Relaxed point defects in CsGaSeTe (C2/c)

Each is one defect in a periodic cell, named by the atoms that it adds and removes. Nearby atoms may have rearranged, and its site needn't be the most stable one. Unless it was free, the lattice is the bulk crystal's, which may come from another functional.

One Se vacancy (Cs16Ga16Se15Te16, charge +2), relaxed in r2SCAN:
63
Lattice="11.6499 0 0.0037 0 11.6506 0 -2.9061 0 17.3092" pbc="T T T"
Te 5.123 2.182 1.327
Te 11.206 7.748 1.443
Te 8.121 4.927 1.464
Te 2.198 10.872 1.481
Cs 11.017 2.015 1.835
Cs 2.397 4.968 1.829
Cs 5.016 8.061 1.864
Cs 7.905 11.094 1.885
Ga 9.129 6.936 2.609
Ga 3.676 0.784 3.019
Ga 6.478 3.582 3.078
Ga 0.728 9.441 3.098
Se 2.194 2.213 4.301
Se 5.103 5.126 4.324
Se 7.93 8.05 4.253
Se 10.913 10.875 4.323
Se 5.088 10.982 4.327
Se 8.001 2.207 4.354
Se 2.259 8.035 4.401
Ga 6.509 0.781 5.632
Ga 3.724 3.586 5.566
Ga 9.456 9.45 5.562
Ga 1.066 6.929 6.056
Cs 2.282 11.089 6.745
Cs -0.823 2.013 6.806
Cs 7.806 4.972 6.807
Cs 5.167 8.053 6.774
Te 2.095 4.925 7.197
Te -0.997 7.785 7.222
Te 7.975 10.866 7.185
Te 5.064 2.18 7.321
Te 9.499 3.665 9.993
Te 3.625 9.456 9.974
Te 0.74 0.741 10.132
Te 6.565 6.575 10.125
Cs 6.558 0.723 10.673
Cs 3.65 3.65 10.724
Cs 0.731 6.556 10.698
Cs 9.482 9.492 10.703
Ga -0.764 2.241 11.694
Ga 8.062 5.061 11.682
Ga 5.049 8.064 11.68
Ga 2.23 10.872 11.685
Se 3.641 0.683 12.986
Se -2.177 0.771 12.983
Se 0.7 3.646 13.001
Se 6.589 3.649 12.969
Se 9.465 6.53 12.986
Se 3.646 6.595 12.985
Se 0.765 9.474 12.993
Se 6.522 9.467 12.976
Ga 8.057 2.244 14.273
Ga -0.779 5.058 14.284
Ga 2.241 8.068 14.286
Ga 5.056 10.87 14.283
Cs 0.73 0.721 15.319
Cs 3.639 3.652 15.262
Cs 6.557 6.554 15.29
Cs -2.197 9.492 15.281
Te 6.551 0.742 15.827
Te 0.717 6.58 15.83
Te -2.21 3.664 15.983
Te 3.674 9.444 16

One Se vacancy (Cs16Ga16Se15Te16, charge -2), relaxed in r2SCAN:
63
Lattice="11.6499 0 0.0037 0 11.6506 0 -2.9061 0 17.3092" pbc="T T T"
Te 5.092 2.189 1.313
Te 10.93 7.928 1.322
Te 2.213 10.741 1.315
Te 8.147 4.993 1.49
Cs 10.987 2.102 2.009
Cs 7.896 11.007 2.04
Cs 2.269 5.02 2.059
Cs 5.082 8.059 2.071
Ga 0.732 9.39 2.931
Ga 6.471 3.597 3.007
Ga 9.568 6.545 3.065
Ga 3.395 0.948 3.291
Se 7.962 2.181 4.347
Se 5.134 5.104 4.282
Se 2.141 7.992 4.34
Se 8.111 8.009 4.336
Se -0.663 10.903 4.258
Se -0.66 5.099 4.41
Se 5.179 10.886 4.371
Ga 3.295 3.411 5.311
Ga 9.568 9.466 5.617
Ga 6.461 0.764 5.676
Ga 0.731 6.595 5.751
Cs 2.285 11.003 6.54
Cs -0.632 2.245 6.64
Cs 7.886 5.014 6.614
Cs 5.098 7.937 6.582
Te 8.131 10.994 7.202
Te 5.012 2.205 7.297
Te 2.224 5.238 7.366
Te -0.706 8.096 7.351
Te 9.478 3.643 9.987
Te 3.642 9.467 9.972
Te 0.721 0.72 10.114
Te 6.571 6.566 10.114
Cs 6.543 0.73 10.531
Cs 3.638 3.655 10.539
Cs 0.722 6.576 10.621
Cs 9.458 9.481 10.619
Ga -0.764 2.225 11.687
Ga 8.051 5.049 11.679
Ga 5.054 8.058 11.671
Ga 2.239 10.885 11.676
Se 3.64 0.708 12.984
Se -2.177 0.754 12.986
Se 0.711 3.621 12.997
Se 6.577 3.632 12.969
Se 9.464 6.509 12.992
Se 3.647 6.585 12.977
Se 0.766 9.485 12.99
Se 6.522 9.469 12.979
Ga 8.057 2.231 14.278
Ga -0.76 5.042 14.288
Ga 2.232 8.057 14.281
Ga 5.049 10.881 14.281
Cs 3.647 3.653 15.415
Cs 6.537 6.541 15.376
Cs -2.189 9.44 15.368
Cs 0.73 0.708 15.465
Te 6.555 0.733 15.835
Te 0.732 6.556 15.84
Te -2.195 3.647 15.989
Te 3.653 9.455 15.987

One Se vacancy (Cs16Ga16Se15Te16, charge +1, atomic moments summing to 0.5 μB), relaxed in r2SCAN:
63
Lattice="11.6499 0 0.0037 0 11.6506 0 -2.9061 0 17.3092" pbc="T T T"
Te 5.1 2.14 1.345
Te 8.12 4.856 1.409
Te 11.29 7.666 1.41
Te 2.2 10.883 1.513
Cs 10.969 2.057 1.877
Cs 2.394 4.954 1.86
Cs 5.037 8.048 1.905
Cs 7.889 11.047 1.933
Ga 8.757 7.346 2.103
Ga 6.515 3.575 3.019
Ga 0.691 9.379 3.039
Ga 3.666 0.777 3.051
Se 2.193 2.221 4.337
Se 5.122 5.094 4.31
Se 7.974 7.948 4.341
Se 10.905 10.841 4.292
Se 7.997 2.191 4.36
Se 2.27 8.047 4.404
Se 5.083 10.984 4.371
Ga 9.437 9.411 5.537
Ga 3.743 3.592 5.583
Ga 6.521 0.781 5.664
Ga 1.095 6.969 6.083
Cs 7.915 5.033 6.708
Cs 5.216 8.077 6.729
Cs 2.257 11.056 6.739
Cs -0.817 1.991 6.782
Te 2.107 4.938 7.211
Te 8.017 10.885 7.205
Te 5.096 2.215 7.35
Te -0.911 7.887 7.294
Te 9.483 3.654 9.989
Te 3.639 9.455 9.979
Te 0.739 0.737 10.144
Te 6.567 6.569 10.119
Cs 6.557 0.723 10.673
Cs 3.651 3.648 10.728
Cs 0.731 6.554 10.693
Cs 9.471 9.489 10.722
Ga -0.773 2.24 11.696
Ga 8.055 5.058 11.684
Ga 5.058 8.056 11.686
Ga 2.237 10.866 11.69
Se 3.641 0.684 12.993
Se -2.182 0.766 12.991
Se 0.697 3.642 13.002
Se 6.587 3.648 12.981
Se 9.458 6.525 12.992
Se 3.65 6.584 12.983
Se 0.765 9.47 12.997
Se 6.531 9.464 12.983
Ga 8.054 2.24 14.286
Ga -0.784 5.053 14.29
Ga 2.245 8.06 14.286
Ga 5.054 10.862 14.287
Cs 0.726 0.713 15.337
Cs 3.627 3.654 15.316
Cs 6.551 6.552 15.359
Cs -2.196 9.476 15.354
Te 6.541 0.737 15.83
Te 0.717 6.575 15.826
Te -2.197 3.647 15.993
Te 3.668 9.44 15.997

One Se vacancy (Cs16Ga16Se15Te16, charge -1, atomic moments summing to 0.6 μB), loosely relaxed in r2SCAN:
63
Lattice="11.6499 0 0.0037 0 11.6506 0 -2.9061 0 17.3092" pbc="T T T"
Te 5.113 2.199 1.323
Te 10.966 8.028 1.333
Te 8.087 5.079 1.443
Te 2.158 11.032 1.534
Cs 10.867 2.147 1.966
Cs 2.227 5.075 2.011
Cs 7.922 10.973 2.032
Cs 5.076 8.056 2.051
Ga 6.528 3.61 2.987
Ga 9.562 6.588 3.01
Ga 0.727 9.46 3.014
Ga 3.573 1.108 3.346
Se 7.986 2.182 4.346
Se -0.706 5.09 4.32
Se 5.127 5.053 4.289
Se 2.146 7.996 4.343
Se 8.093 8 4.327
Se -0.711 10.905 4.344
Se 5.104 10.984 4.366
Ga 3.581 3.26 5.259
Ga 6.511 0.754 5.685
Ga 0.726 6.52 5.666
Ga 9.556 9.409 5.652
Cs 7.922 5.049 6.628
Cs 5.097 7.957 6.589
Cs 2.221 10.955 6.625
Cs -0.77 2.183 6.673
Te 2.189 4.935 7.12
Te 8.068 10.903 7.223
Te 5.075 2.189 7.324
Te -0.696 7.975 7.333
Te 9.473 3.645 9.991
Te 3.647 9.458 9.973
Te 0.722 0.728 10.113
Te 6.56 6.567 10.111
Cs 6.553 0.715 10.588
Cs 3.635 3.646 10.552
Cs 0.757 6.51 10.568
Cs 9.471 9.461 10.633
Ga -0.766 2.229 11.689
Ga 8.051 5.06 11.679
Ga 5.057 8.055 11.682
Ga 2.227 10.873 11.67
Se 3.63 0.696 12.979
Se -2.177 0.759 12.991
Se 0.707 3.631 12.998
Se 6.58 3.643 12.974
Se -2.181 6.522 12.983
Se 3.644 6.581 12.979
Se 0.757 9.465 12.976
Se 6.522 9.465 12.993
Ga 8.051 2.234 14.282
Ga -0.767 5.052 14.289
Ga 2.231 8.056 14.278
Ga 5.038 10.875 14.285
Cs 0.731 0.719 15.441
Cs 3.646 3.658 15.377
Cs 6.559 6.563 15.369
Cs -2.152 9.507 15.418
Te 6.542 0.733 15.836
Te 0.727 6.565 15.846
Te -2.193 3.646 15.988
Te 3.638 9.457 15.994

One Te vacancy (Cs16Ga16Se16Te15, charge +2), relaxed in r2SCAN:
63
Lattice="11.6499 0 0.0037 0 11.6506 0 -2.9061 0 17.3092" pbc="T T T"
Te 5.08 2.198 1.322
Te 10.946 7.982 1.327
Te 8.037 5.065 1.472
Te 2.164 10.933 1.472
Cs 2.193 5.112 2.044
Cs 8 10.918 2.033
Cs 10.899 2.162 2.097
Cs 5.095 8.014 2.064
Ga 3.679 0.777 3.026
Ga 6.508 3.587 3.029
Ga 9.519 6.588 3.031
Ga 0.686 9.407 3.031
Se 2.21 2.192 4.318
Se 7.966 2.175 4.336
Se -0.72 5.126 4.334
Se 5.104 5.069 4.321
Se 2.157 8.014 4.344
Se 8.039 7.999 4.312
Se 10.916 10.877 4.32
Se 5.086 10.96 4.327
Ga 6.492 0.774 5.635
Ga 3.689 3.596 5.609
Ga 0.68 6.604 5.637
Ga 9.504 9.409 5.611
Cs -0.72 2.167 6.644
Cs 8.002 5.098 6.642
Cs 5.111 7.998 6.639
Cs 2.173 10.93 6.645
Te 2.187 5.083 7.172
Te 8.011 10.911 7.169
Te 5.081 2.199 7.321
Te -0.755 8.01 7.318
Te 9.484 3.65 10.014
Te 3.654 9.466 9.978
Te 0.726 0.743 10.142
Te 6.566 6.555 10.139
Cs 6.461 0.6 10.458
Cs 0.863 6.653 10.455
Cs 3.638 3.648 10.595
Cs 9.464 9.477 10.595
Ga -0.771 2.241 11.66
Ga 8.066 5.052 11.651
Ga 5.059 8.062 11.685
Ga 2.24 10.875 11.674
Se 3.654 0.7 12.978
Se 3.637 6.585 12.978
Se 0.761 9.456 12.966
Se 6.53 9.477 12.992
Se -2.086 0.772 13.106
Se 0.691 3.546 13.121
Se 6.593 3.742 13.096
Se 9.369 6.519 13.11
Ga 7.711 1.895 13.944
Ga -0.431 5.402 13.95
Ga 2.269 8.096 14.255
Ga 5.017 10.846 14.269
Cs 3.652 3.66 15.432
Cs -2.174 9.483 15.43
Cs 0.903 0.533 15.456
Cs 6.367 6.721 15.461
Te 6.529 0.728 15.866
Te 0.75 6.589 15.861
Te 3.637 9.467 16.01

One Te vacancy (Cs16Ga16Se16Te15, charge -2), relaxed in r2SCAN:
63
Lattice="11.6499 0 0.0037 0 11.6506 0 -2.9061 0 17.3092" pbc="T T T"
Te 5.129 2.197 1.297
Te 10.933 8.028 1.299
Te 8.055 5.082 1.428
Te 2.18 10.963 1.428
Cs 2.232 5.147 1.644
Cs 10.979 2.244 1.826
Cs 5.141 8.057 1.82
Cs 8.087 11.006 1.883
Ga 3.697 0.797 2.989
Ga 6.532 3.618 2.997
Ga 9.531 6.601 2.994
Ga 0.704 9.442 2.988
Se 2.223 2.239 4.257
Se 7.998 2.207 4.311
Se -0.682 5.14 4.275
Se 5.097 5.097 4.26
Se 2.177 8.01 4.262
Se 8.071 8.03 4.288
Se -0.712 10.906 4.297
Se 5.123 10.981 4.284
Ga 6.526 0.79 5.613
Ga 3.684 3.642 5.58
Ga 0.723 6.604 5.59
Ga 9.531 9.432 5.615
Cs -0.704 2.211 6.741
Cs 8.037 5.121 6.725
Cs 5.113 8.007 6.663
Cs 2.188 10.948 6.669
Te 2.208 5.127 7.177
Te 8.021 10.925 7.175
Te 5.09 2.221 7.28
Te -0.685 8.014 7.293
Te 3.725 9.538 9.926
Te 0.787 0.78 10.052
Te 9.477 3.644 10.061
Te 6.614 6.62 10.053
Cs 6.595 0.754 10.612
Cs 3.504 3.719 10.677
Cs 9.527 9.338 10.695
Cs 0.457 6.29 11.265
Ga 5.124 8.119 11.633
Ga 2.3 10.942 11.623
Ga -0.804 2.093 11.777
Ga 7.923 5.019 11.773
Se 9.388 0.524 12.83
Se 6.352 3.556 12.813
Se 0.884 9.513 12.947
Se 3.694 0.745 12.962
Se 3.691 6.701 12.95
Se 6.57 9.517 12.976
Se 0.362 3.429 13.363
Se 9.255 6.191 13.358
Ga 8.33 2.507 14.123
Ga 5.218 11.049 14.31
Ga 2.32 8.14 14.38
Ga -1.563 4.269 15.045
Cs 3.508 3.713 15.218
Cs -2.109 9.325 15.218
Cs 0.743 0.528 15.32
Cs 6.366 6.552 15.321
Te 6.715 0.898 15.845
Te 0.875 6.702 15.887
Te 3.795 9.619 15.97

One Te vacancy (Cs16Ga16Se16Te15, charge +1, atomic moments summing to 0.4 μB), relaxed in r2SCAN:
63
Lattice="11.6499 0 0.0037 0 11.6506 0 -2.9061 0 17.3092" pbc="T T T"
Te 5.081 2.196 1.313
Te 10.938 7.985 1.316
Te 8.034 5.069 1.459
Te 2.165 10.933 1.459
Cs 10.899 2.159 2.049
Cs 2.191 5.111 2.004
Cs 5.09 8.007 2.006
Cs 8.004 10.921 1.985
Ga 3.677 0.777 3.019
Ga 6.508 3.589 3.019
Ga 9.513 6.59 3.024
Ga 0.683 9.411 3.02
Se 2.212 2.194 4.32
Se 7.965 2.175 4.33
Se -0.722 5.129 4.328
Se 5.102 5.064 4.322
Se 2.154 8.013 4.334
Se 8.039 8.004 4.312
Se 10.913 10.875 4.321
Se 5.089 10.958 4.316
Ga 6.496 0.767 5.634
Ga 3.686 3.597 5.626
Ga 0.684 6.6 5.636
Ga 9.501 9.41 5.626
Cs -0.725 2.169 6.665
Cs 8.002 5.1 6.66
Cs 5.104 8.005 6.651
Cs 2.177 10.928 6.656
Te 2.185 5.092 7.189
Te 8 10.911 7.187
Te 5.088 2.186 7.326
Te -0.742 8.005 7.324
Te 9.48 3.645 9.995
Te 3.656 9.468 9.98
Te 0.747 0.734 10.116
Te 6.556 6.569 10.114
Cs 6.547 0.704 10.595
Cs 3.638 3.653 10.6
Cs 0.759 6.565 10.591
Cs 9.46 9.479 10.601
Ga -0.759 2.22 11.659
Ga 8.051 5.066 11.651
Ga 5.057 8.066 11.685
Ga 2.246 10.874 11.675
Se 3.657 0.702 12.982
Se -2.114 0.762 13.041
Se 0.697 3.573 13.048
Se 6.589 3.71 13.03
Se 9.401 6.525 13.039
Se 3.637 6.584 12.977
Se 0.76 9.457 12.966
Se 6.533 9.478 12.991
Ga 8.023 2.203 14.182
Ga -0.732 5.097 14.181
Ga 2.223 8.05 14.274
Ga 5.068 10.892 14.291
Cs 0.853 0.587 15.386
Cs 3.654 3.654 15.377
Cs 6.421 6.672 15.39
Cs -2.173 9.48 15.375
Te 6.603 0.784 15.858
Te 0.686 6.528 15.852
Te 3.637 9.466 15.99

One Te vacancy (Cs16Ga16Se16Te15, charge -1, atomic moments summing to 0.6 μB), relaxed in r2SCAN:
63
Lattice="11.6499 0 0.0037 0 11.6506 0 -2.9061 0 17.3092" pbc="T T T"
Te 5.112 2.198 1.294
Te 10.94 8.021 1.293
Te 8.06 5.082 1.442
Te 2.175 10.964 1.441
Cs 2.217 5.132 1.816
Cs 5.11 8.021 1.828
Cs 8.054 10.97 1.898
Cs 10.927 2.19 1.955
Ga 3.701 0.793 3.004
Ga 6.524 3.61 3.001
Ga 9.538 6.608 3.006
Ga 0.694 9.437 2.999
Se 2.23 2.225 4.288
Se 7.987 2.2 4.318
Se -0.69 5.142 4.302
Se 5.108 5.093 4.283
Se 2.176 8.024 4.287
Se 8.058 8.026 4.289
Se -0.723 10.898 4.309
Se 5.118 10.972 4.299
Ga 6.518 0.786 5.625
Ga 3.693 3.636 5.603
Ga 0.709 6.622 5.611
Ga 9.525 9.417 5.621
Cs -0.704 2.204 6.72
Cs 8.026 5.121 6.701
Cs 5.112 8.018 6.66
Cs 2.195 10.942 6.67
Te 2.207 5.134 7.187
Te 8.025 10.926 7.178
Te 5.094 2.213 7.306
Te -0.698 8.022 7.326
Te 9.445 3.609 10.01
Te 3.694 9.508 9.95
Te 0.79 0.737 10.094
Te 6.566 6.612 10.09
Cs 6.596 0.759 10.652
Cs 3.585 3.683 10.686
Cs 9.493 9.421 10.688
Cs 0.536 6.364 10.983
Ga -0.784 2.129 11.707
Ga 7.961 5.037 11.7
Ga 5.07 8.105 11.673
Ga 2.289 10.89 11.669
Se 9.425 0.654 12.935
Se 6.478 3.595 12.917
Se 3.684 0.737 12.974
Se 3.652 6.642 12.972
Se 0.82 9.477 12.966
Se 6.566 9.502 12.978
Se 0.475 3.503 13.203
Se 9.329 6.299 13.2
Ga 8.324 2.506 14.21
Ga 5.185 11.006 14.302
Ga 2.233 8.059 14.372
Ga -1.421 4.406 14.639
Cs 0.79 0.581 15.305
Cs 3.538 3.712 15.261
Cs 6.413 6.607 15.306
Cs -2.106 9.354 15.26
Te 6.72 0.905 15.827
Te 0.74 6.565 15.867
Te 3.74 9.563 15.971

One Ga vacancy (Cs16Ga15Se16Te16, charge -3), relaxed in r2SCAN:
63
Lattice="11.6499 0 0.0037 0 11.6506 0 -2.9061 0 17.3092" pbc="T T T"
Te 5.132 2.166 1.341
Te 10.906 8.04 1.338
Te 8.004 5.089 1.494
Te 2.18 10.909 1.489
Cs 2.213 5.124 1.768
Cs 5.102 8.017 1.823
Cs 10.866 2.13 1.911
Cs 8.045 10.954 1.924
Ga 3.683 0.773 3.024
Ga 9.512 6.597 3.029
Ga 0.684 9.413 3.045
Ga 6.507 3.597 3.051
Se 2.213 2.199 4.315
Se -0.72 5.121 4.318
Se 5.082 5.073 4.331
Se 2.159 7.986 4.328
Se 8.037 8.012 4.336
Se 5.101 10.95 4.331
Se 7.978 2.189 4.37
Se -0.73 10.883 4.36
Ga 6.5 0.766 5.649
Ga 3.671 3.606 5.633
Ga 0.686 6.581 5.633
Ga 9.514 9.398 5.658
Cs -0.713 2.182 6.73
Cs 8.01 5.112 6.738
Cs 5.085 7.996 6.688
Cs 2.183 10.91 6.7
Te 2.169 5.086 7.214
Te 7.998 10.905 7.207
Te 5.077 2.178 7.335
Te -0.719 7.986 7.348
Te 9.453 3.615 9.94
Te 0.632 0.571 10.005
Te 6.384 6.456 10.006
Te 3.647 9.458 9.951
Cs 6.61 0.777 10.723
Cs 3.61 3.626 10.701
Cs 9.438 9.448 10.7
Cs 0.59 6.416 11.01
Ga 2.222 10.887 11.642
Ga -0.677 2.245 11.67
Ga 8.069 5.143 11.661
Ga 5.063 8.039 11.655
Se 3.638 0.706 12.936
Se 0.837 3.494 12.88
Se 9.317 6.662 12.868
Se 6.533 9.456 12.946
Se -2.173 0.787 12.954
Se 6.622 3.644 12.953
Se 3.682 6.652 13.047
Se 0.833 9.505 13.034
Ga 5.082 10.907 14.227
Ga 8.163 2.331 14.347
Ga 2.244 8.07 14.455
Cs 3.473 3.78 15.211
Cs -2.05 9.302 15.204
Cs 0.585 0.901 15.287
Cs 6.743 6.394 15.29
Te 6.564 0.745 15.768
Te 0.789 6.616 15.923
Te 3.738 9.561 16.005
Te -2.223 3.583 16.15

One Ga vacancy (Cs16Ga15Se16Te16, charge -2, atomic moments summing to 0.6 μB), relaxed in r2SCAN:
63
Lattice="11.6499 0 0.0037 0 11.6506 0 -2.9061 0 17.3092" pbc="T T T"
Te 5.128 2.171 1.33
Te 10.909 8.035 1.329
Te 8.01 5.088 1.474
Te 2.182 10.915 1.472
Cs 2.212 5.124 1.845
Cs 10.91 2.172 1.921
Cs 8.039 10.949 1.936
Cs 5.121 8.034 1.951
Ga 3.685 0.774 3.017
Ga 6.514 3.594 3.038
Ga 9.509 6.598 3.021
Ga 0.684 9.42 3.033
Se 2.216 2.2 4.308
Se -0.72 5.127 4.312
Se 5.089 5.066 4.327
Se 2.153 7.994 4.325
Se 8.046 8.014 4.337
Se 10.917 10.888 4.347
Se 5.101 10.959 4.331
Se 7.985 2.186 4.353
Ga 6.508 0.771 5.646
Ga 3.675 3.602 5.633
Ga 0.684 6.586 5.634
Ga 9.52 9.406 5.657
Cs -0.714 2.186 6.73
Cs 8.014 5.107 6.733
Cs 5.085 7.994 6.698
Cs 2.183 10.914 6.698
Te 2.173 5.088 7.205
Te 7.999 10.907 7.205
Te 5.082 2.18 7.332
Te -0.716 7.993 7.348
Te 0.641 0.587 10.035
Te 9.462 3.622 9.962
Te 6.405 6.462 10.036
Te 3.651 9.465 9.956
Cs 6.606 0.772 10.687
Cs 3.555 3.598 10.689
Cs 9.41 9.397 10.689
Cs 0.566 6.394 10.947
Ga 5.057 8.044 11.65
Ga 2.227 10.88 11.641
Ga -0.665 2.261 11.683
Ga 8.094 5.157 11.676
Se -2.171 0.77 12.939
Se 6.606 3.65 12.936
Se 3.638 0.698 12.957
Se 0.79 3.515 12.967
Se 3.659 6.628 13.018
Se 9.34 6.624 12.954
Se 0.805 9.485 13.008
Se 6.527 9.455 12.963
Ga 8.155 2.325 14.24
Ga 5.078 10.899 14.238
Ga 2.221 8.05 14.369
Cs 3.52 3.733 15.228
Cs -2.091 9.343 15.224
Cs 0.649 0.806 15.286
Cs 6.647 6.461 15.287
Te 6.595 0.773 15.795
Te -2.168 3.646 16.021
Te 0.81 6.64 16.005
Te 3.697 9.525 16

One interstitial Se atom (Cs16Ga16Se17Te16, charge -2), loosely relaxed in r2SCAN:
65
Lattice="11.6499 0 0.0037 0 11.6506 0 -2.9061 0 17.3092" pbc="T T T"
Se 5.331 5.556 0.306
Te 5.314 1.849 1.307
Te 11.072 7.964 1.389
Te 8.743 4.56 1.596
Te 2.271 10.886 1.57
Cs 2.216 5.099 1.891
Ga 6.133 4.267 2.055
Cs 5.091 8.317 2.146
Cs 8.134 10.886 2.078
Cs 11.186 1.937 2.163
Ga 3.891 0.693 3.128
Ga 9.731 6.439 3.066
Ga 0.791 9.358 3.119
Se 5.203 5.082 4.2
Se 8.191 7.869 4.298
Se 8.21 1.993 4.442
Se 2.418 2.177 4.358
Se 2.262 7.994 4.449
Se -0.66 10.759 4.44
Se -0.477 5.084 4.462
Se 5.199 10.912 4.565
Ga 3.927 3.597 5.597
Ga 6.768 0.747 5.726
Ga 9.563 9.273 5.718
Ga 0.866 6.544 5.781
Cs 8.056 4.94 6.482
Cs 5.222 7.912 6.635
Cs -0.683 2.093 6.669
Cs 2.254 10.977 6.712
Te 2.421 5.049 7.271
Te 8.032 10.668 7.348
Te 5.246 2.195 7.39
Te -0.653 7.914 7.433
Te 9.391 3.672 9.941
Te 3.58 9.458 9.949
Te 0.682 0.859 10.077
Te 6.361 6.539 10.074
Cs 6.531 0.67 10.628
Cs 3.569 3.654 10.663
Cs 0.658 6.539 10.691
Cs 9.402 9.439 10.693
Ga 7.881 5.047 11.6
Ga 2.17 10.946 11.584
Ga -0.84 2.321 11.672
Ga 4.914 8.031 11.7
Se 3.587 0.731 12.907
Se 6.467 3.623 12.937
Se 9.186 6.535 12.923
Se 0.681 9.609 12.882
Se 9.402 0.824 12.961
Se 0.573 3.739 13.032
Se 3.478 6.618 13.043
Se 6.383 9.436 13.009
Ga -0.98 5.173 14.247
Ga 7.961 2.273 14.274
Ga 2.039 8.149 14.268
Ga 4.93 10.906 14.28
Cs 3.646 3.472 15.256
Cs -2.501 9.692 15.331
Cs 0.615 0.762 15.359
Cs 6.214 6.551 15.574
Te 0.1 7.083 15.624
Te 6.45 0.769 15.835
Te -2.311 3.696 15.964
Te 3.478 9.549 15.97

One interstitial Se atom (Cs16Ga16Se17Te16, charge -1, atomic moments summing to 0.6 μB), relaxed in r2SCAN:
65
Lattice="11.6499 0 0.0037 0 11.6506 0 -2.9061 0 17.3092" pbc="T T T"
Se 5.902 5.719 0.382
Te 5.108 2.035 1.271
Te 11.031 8.025 1.368
Te 8.657 4.683 1.61
Te 2.21 10.954 1.558
Cs 2.27 5.161 1.903
Cs 11.134 1.978 2.127
Cs 8.041 10.992 2.053
Cs 4.971 8.408 2.179
Ga 6.138 4.196 2.282
Ga 3.789 0.767 3.127
Ga 9.695 6.574 3.092
Ga 0.742 9.417 3.111
Se 5.119 5.18 4.233
Se 8.078 2.152 4.328
Se 8.128 7.962 4.3
Se 2.333 2.246 4.367
Se -0.526 5.14 4.41
Se 2.222 8.056 4.438
Se -0.696 10.845 4.412
Se 5.157 11.005 4.514
Ga 3.851 3.638 5.622
Ga 6.725 0.846 5.668
Ga 9.545 9.358 5.698
Ga 0.809 6.606 5.75
Cs 8.02 5.019 6.512
Cs -0.782 2.127 6.633
Cs 5.197 8.01 6.674
Cs 2.23 11.007 6.724
Te 2.378 5.129 7.248
Te 8.018 10.794 7.286
Te 5.232 2.261 7.366
Te -0.692 7.973 7.407
Te 9.403 3.621 9.954
Te 3.554 9.377 9.966
Te 0.656 0.727 10.091
Te 6.43 6.498 10.092
Cs 6.505 0.654 10.616
Cs 3.577 3.607 10.638
Cs 0.661 6.487 10.659
Cs 9.389 9.41 10.657
Ga 7.95 5.015 11.637
Ga 2.146 10.836 11.624
Ga -0.842 2.223 11.66
Ga 4.951 7.982 11.692
Se 3.573 0.644 12.912
Se 0.679 9.46 12.948
Se 9.4 0.743 12.962
Se 0.6 3.631 13
Se 6.512 3.592 12.955
Se 3.534 6.539 13.024
Se 9.302 6.488 12.967
Se 6.416 9.395 12.995
Ga 7.983 2.202 14.278
Ga -0.914 5.044 14.262
Ga 2.126 8.05 14.288
Ga 4.953 10.841 14.272
Cs 3.65 3.414 15.212
Cs 0.616 0.695 15.324
Cs -2.327 9.488 15.316
Cs 6.303 6.526 15.51
Te 6.496 0.674 15.827
Te 0.41 6.727 15.772
Te -2.282 3.617 15.986
Te 3.519 9.489 15.986

One interstitial Te atom (Cs16Ga16Se16Te17, charge -2), relaxed in r2SCAN:
65
Lattice="11.6499 0 0.0037 0 11.6506 0 -2.9061 0 17.3092" pbc="T T T"
Te 2.81 8.457 0.182
Te 10.627 8.337 1.323
Te 5.141 2.368 1.408
Te 7.996 5.294 1.615
Te 1.606 0.191 1.701
Cs 2.282 5.22 1.869
Ga 1.356 9.226 2.126
Cs 10.605 2.587 2.203
Cs 8.026 11.128 2.168
Cs 5.519 8.071 2.325
Ga 3.585 1.084 3.102
Ga 6.496 3.766 3.157
Ga 9.479 6.913 3.158
Se 2.206 8.214 4.223
Se -0.692 5.431 4.369
Se 4.987 11.192 4.369
Se 7.895 2.338 4.509
Se 2.229 2.542 4.478
Se 5.132 5.255 4.47
Se 10.786 11.233 4.478
Se 8.075 8.215 4.628
Ga 0.714 6.944 5.621
Ga 6.391 0.924 5.783
Ga 3.672 3.88 5.812
Ga 9.545 9.802 5.784
Cs 2.031 11.041 6.514
Cs -0.733 2.347 6.685
Cs 8.081 5.272 6.731
Cs 5.051 8.195 6.674
Te 2.187 5.461 7.292
Te -0.669 8.261 7.427
Te 7.787 11.025 7.393
Te 5.035 2.386 7.478
Te 3.57 9.449 9.938
Te 9.401 3.566 9.962
Te 0.633 0.548 10.068
Te 6.61 6.546 10.069
Cs 9.402 9.453 10.646
Cs 6.443 0.732 10.683
Cs 3.532 3.619 10.69
Cs 0.693 6.507 10.682
Ga -0.84 2.081 11.605
Ga 5.044 8.036 11.575
Ga 8.061 5.029 11.67
Ga 2.143 10.764 11.695
Se 9.367 0.684 12.946
Se 0.638 3.398 12.921
Se 3.724 6.553 12.9
Se 6.48 9.459 12.887
Se 3.535 0.596 13.005
Se 6.568 3.631 12.965
Se -2.158 6.451 13.002
Se 0.721 9.34 13.038
Ga -0.742 4.893 14.218
Ga 8.02 2.19 14.277
Ga 2.265 7.926 14.274
Ga 5.006 10.789 14.279
Cs -2.523 9.579 15.185
Cs 3.835 3.334 15.325
Cs 6.525 6.511 15.382
Cs 0.655 0.43 15.625
Te 1.241 5.896 15.555
Te 6.521 0.672 15.834
Te -2.216 3.589 15.961
Te 3.651 9.369 15.988
